Relaxed crystal structures

CaTiN2 (P63/mmc), relaxed in r2SCAN:
{"group": "P6_3/mmc", "cell": {"a": 3.11, "c": 10.953}, "sites": [["Ti", "2a", 0, 0, 0], ["N", "4f", "1/3", "2/3", 0.102], ["Ca", "2d", "1/3", "2/3", 0.75]]}

NaGaTi2O2 (P-6m2), relaxed in r2SCAN:
{"group": "P-6m2", "cell": {"a": 2.984, "c": 9.702}, "sites": [["Ga", "1a", 0, 0, 0], ["Ti", "2h", "1/3", "2/3", 0.219], ["O", "2i", "2/3", "1/3", 0.3342], ["Na", "1b", 0, 0, 0.5]]}

NaGaTi2O2 (P-3m1), relaxed in r2SCAN:
{"group": "P-3m1", "cell": {"a": 2.981, "c": 9.677}, "sites": [["Ga", "1a", 0, 0, 0], ["Ti", "2d", "1/3", "2/3", 0.2206], ["O", "2d", "1/3", "2/3", 0.6639], ["Na", "1b", 0, 0, 0.5]]}

Ti4AlC2P (P-6m2), relaxed in PBEsol:
{"group": "P-6m2", "cell": {"a": 3.085, "c": 12.581}, "sites": [["Al", "1a", 0, 0, 0], ["Ti", "2h", "1/3", "2/3", 0.1792], ["C", "2i", "2/3", "1/3", 0.2677], ["Ti", "2g", 0, 0, 0.3614], ["P", "1d", "1/3", "2/3", 0.5]]}

MgTi4C2S (P-6m2), relaxed in r2SCAN:
{"group": "P-6m2", "cell": {"a": 3.147, "c": 13.079}, "sites": [["Mg", "1a", 0, 0, 0], ["Ti", "2h", "1/3", "2/3", 0.1985], ["C", "2i", "2/3", "1/3", 0.2813], ["Ti", "2g", 0, 0, 0.3696], ["S", "1d", "1/3", "2/3", 0.5]]}

MgTi4C2Se (P-6m2), relaxed in r2SCAN:
{"group": "P-6m2", "cell": {"a": 3.18, "c": 13.291}, "sites": [["Mg", "1a", 0, 0, 0], ["Ti", "2h", "1/3", "2/3", 0.1954], ["C", "2i", "2/3", "1/3", 0.2761], ["Ti", "2g", 0, 0, 0.3616], ["Se", "1d", "1/3", "2/3", 0.5]]}

MgTi4C2S (P63/mmc), relaxed in r2SCAN:
{"group": "P6_3/mmc", "cell": {"a": 3.147, "c": 26.076}, "sites": [["Mg", "2a", 0, 0, 0], ["Ti", "4f", "1/3", "2/3", 0.0989], ["C", "4f", "1/3", "2/3", 0.6405], ["Ti", "4e", 0, 0, 0.1846], ["S", "2c", "1/3", "2/3", 0.25]]}

MgTi4C2S (R-3m), relaxed in r2SCAN:
{"group": "R-3m", "cell": {"a": 3.151, "c": 77.919}, "sites": [["Mg", "6c", 0, 0, 0.3503], ["Ti", "6c", 0, 0, 0.716], ["C", "6c", 0, 0, 0.0633], ["Ti", "6c", 0, 0, 0.4114], ["S", "6c", 0, 0, 0.7665], ["Ti", "6c", 0, 0, 0.4551], ["C", "6c", 0, 0, 0.1364], ["Ti", "6c", 0, 0, 0.8172]]}
